Relaxed crystal structures

TaCoGe (F-43m), relaxed in r2SCAN:
{"group": "F-43m", "cell": {"a": 5.664}, "sites": [["Ta", "4a", 0, 0, 0], ["Co", "4c", 0.25, 0.25, 0.25], ["Ge", "4b", 0.5, 0.5, 0.5]]}

TaCoSi (F-43m), relaxed in r2SCAN:
{"group": "F-43m", "cell": {"a": 5.592}, "sites": [["Ta", "4a", 0, 0, 0], ["Co", "4c", 0.25, 0.25, 0.25], ["Si", "4b", 0.5, 0.5, 0.5]]}

MoCoGa (F-43m), relaxed in r2SCAN:
{"group": "F-43m", "cell": {"a": 5.581}, "sites": [["Mo", "4a", 0, 0, 0], ["Co", "4c", 0.25, 0.25, 0.25], ["Ga", "4b", 0.5, 0.5, 0.5]]}

VCoSn (F-43m), relaxed in r2SCAN:
{"group": "F-43m", "cell": {"a": 5.762}, "sites": [["V", "4a", 0, 0, 0], ["Co", "4c", 0.25, 0.25, 0.25], ["Sn", "4b", 0.5, 0.5, 0.5]]}

VCoSi (F-43m), relaxed in r2SCAN:
{"group": "F-43m", "cell": {"a": 5.381}, "sites": [["V", "4a", 0, 0, 0], ["Co", "4c", 0.25, 0.25, 0.25], ["Si", "4b", 0.5, 0.5, 0.5]]}

NbV3Co4Si4 (P-43m), relaxed in r2SCAN:
{"group": "P-43m", "cell": {"a": 5.441}, "sites": [["Nb", "1a", 0, 0, 0], ["V", "3c", 0, 0.5, 0.5], ["Co", "4e", 0.2546, 0.2546, 0.2546], ["Si", "1b", 0.5, 0.5, 0.5], ["Si", "3d", 0.5, 0, 0]]}

VCoSi (Pnma), relaxed in r2SCAN:
{"group": "Pnma", "cell": {"a": 5.911, "b": 3.584, "c": 6.75}, "sites": [["V", "4c", 0.022, 0.25, 0.1839], ["Co", "4c", 0.143, 0.25, 0.5623], ["Si", "4c", 0.2673, 0.25, 0.8811]]}

VCoSi (P-62m), relaxed in r2SCAN:
{"group": "P-62m", "cell": {"a": 5.909, "c": 3.548}, "sites": [["V", "3g", 0.5784, 0, 0.5], ["Co", "3f", 0.2457, 0, 0], ["Si", "2c", "1/3", "2/3", 0], ["Si", "1b", 0, 0, 0.5]]}
